Relaxed structures: Hg0.375Cd0.625S/Hg0.0625Cd0.375Mg0.5625S on Hg0.375Cd0.625S(001)

Each layer is strained to the substrate's lattice, and an alloy is one quasirandom cell.

Bulk Hg0.0625Cd0.375Mg0.5625S, strained in its (001) plane (6 Cd, 1 Hg, 9 Mg and 16 S atoms), relaxed in r2SCAN+rVV10:
32
Lattice="8.3156 0 0 0 8.3156 0 0 0 11.0606" pbc="T T T"
Hg 0.039 8.266 0.649
Mg 4.156 8.31 0.632
Mg 0.001 4.162 0.685
Mg 4.133 4.167 0.651
S 2.078 4.233 2.016
S 6.216 4.161 1.958
S 6.173 8.312 2.013
S 2.175 8.26 2.08
Cd 2.106 2.106 3.424
Cd 6.218 2.093 3.441
Mg 2.082 6.233 3.448
Cd 6.183 6.222 3.463
S 0.041 6.239 4.789
S 0.007 2.084 4.854
S 4.16 2.083 4.942
S 4.073 6.232 4.899
Mg 4.153 4.162 6.23
Mg 4.149 8.311 6.232
Cd 0.028 4.182 6.288
Cd 0.021 8.298 6.281
S 6.172 4.224 7.611
S 6.174 8.259 7.626
S 2.152 0.001 7.682
S 2.163 4.156 7.673
Mg 2.082 2.081 8.989
Cd 6.197 2.089 9.007
Mg 2.13 6.234 8.991
Mg 6.219 6.235 9.008
S 0.047 2.143 10.349
S 0.017 6.136 10.266
S 4.075 2.084 10.424
S 4.168 6.236 10.371

A superlattice of the two layers (24 Cd, 11 Hg, 13 Mg and 48 S atoms), relaxed in r2SCAN:
96
Lattice="8.3156 0 0 0 8.3156 0 0 0 34.2259" pbc="T T T"
Hg 0.006 8.294 0.728
Cd 4.151 8.306 0.732
Cd 0.005 4.168 0.753
Cd 4.151 4.174 0.762
S 2.073 4.184 2.22
S 6.239 4.191 2.202
S 2.09 8.298 2.221
S 6.224 8.294 2.201
Hg 2.079 2.083 3.679
Hg 6.232 2.084 3.663
Cd 2.079 6.241 3.709
Cd 6.234 6.243 3.701
S 4.161 2.089 5.172
S 8.309 2.081 5.163
S 4.159 6.222 5.161
S 8.312 6.239 5.154
Hg 8.313 -0.001 6.648
Cd 4.158 4.16 6.641
Hg 4.158 8.31 6.643
Hg 8.313 4.163 6.655
S 2.096 4.158 8.126
S 6.217 4.158 8.128
S 2.078 8.314 8.139
S 6.235 8.314 8.141
Cd 2.08 2.081 9.588
Cd 6.234 2.081 9.589
Cd 2.082 6.233 9.591
Cd 6.232 6.233 9.591
S 8.314 2.091 11.045
S 8.314 6.217 11.045
S 4.157 2.074 11.053
S 4.157 6.245 11.058
Cd 4.159 0.007 12.524
Cd 4.16 4.155 12.503
Cd 8.312 4.151 12.528
Hg 8.312 8.313 12.524
S 2.087 4.171 13.963
S 6.227 4.168 13.973
S 2.091 8.31 14.003
S 6.222 8.313 14.012
Hg 2.089 2.097 15.464
Hg 6.224 2.096 15.484
Cd 2.095 6.226 15.454
Cd 6.22 6.227 15.462
S 0.002 6.136 16.891
S 4.155 6.235 16.946
S 0.008 2.145 16.955
S 4.147 2.089 16.998
Mg 0.009 4.164 18.332
Mg 4.145 4.178 18.277
Hg 0.029 8.272 18.301
Mg 4.151 8.304 18.251
S 2.095 4.224 19.635
S 6.218 4.162 19.589
S 6.15 8.312 19.648
S 2.185 8.26 19.702
Cd 2.117 2.102 21.055
Cd 6.204 2.094 21.072
Mg 2.105 6.226 21.058
Cd 6.188 6.222 21.089
S 0.06 6.237 22.393
S 0.006 2.082 22.468
S 4.075 6.231 22.522
S 4.156 2.084 22.589
Cd 0.025 4.184 23.897
Mg 4.141 4.175 23.86
Cd 0.022 8.293 23.892
Mg 4.139 8.298 23.86
S 6.167 4.23 25.221
S 6.171 8.253 25.235
S 2.157 4.158 25.29
S 2.149 8.311 25.301
Mg 2.103 2.081 26.595
Cd 6.196 2.089 26.61
Mg 2.116 6.231 26.603
Mg 6.206 6.235 26.617
S 0.06 2.152 27.931
S 0.007 6.142 27.852
S 4.079 2.084 28.04
S 4.156 6.237 27.971
Mg 0.017 4.172 29.314
Mg 4.133 4.179 29.316
Hg 0.04 8.274 29.285
Mg 4.141 8.3 29.299
S 6.235 4.163 30.58
S 6.176 8.312 30.646
S 2.073 4.238 30.659
S 2.161 8.249 30.734
Cd 2.089 2.105 32.061
Cd 6.232 2.097 32.066
Mg 2.078 6.224 32.1
Cd 6.216 6.219 32.085
S 0.002 2.097 33.509
S 4.161 2.094 33.536
S 0.044 6.208 33.455
S 4.094 6.228 33.487
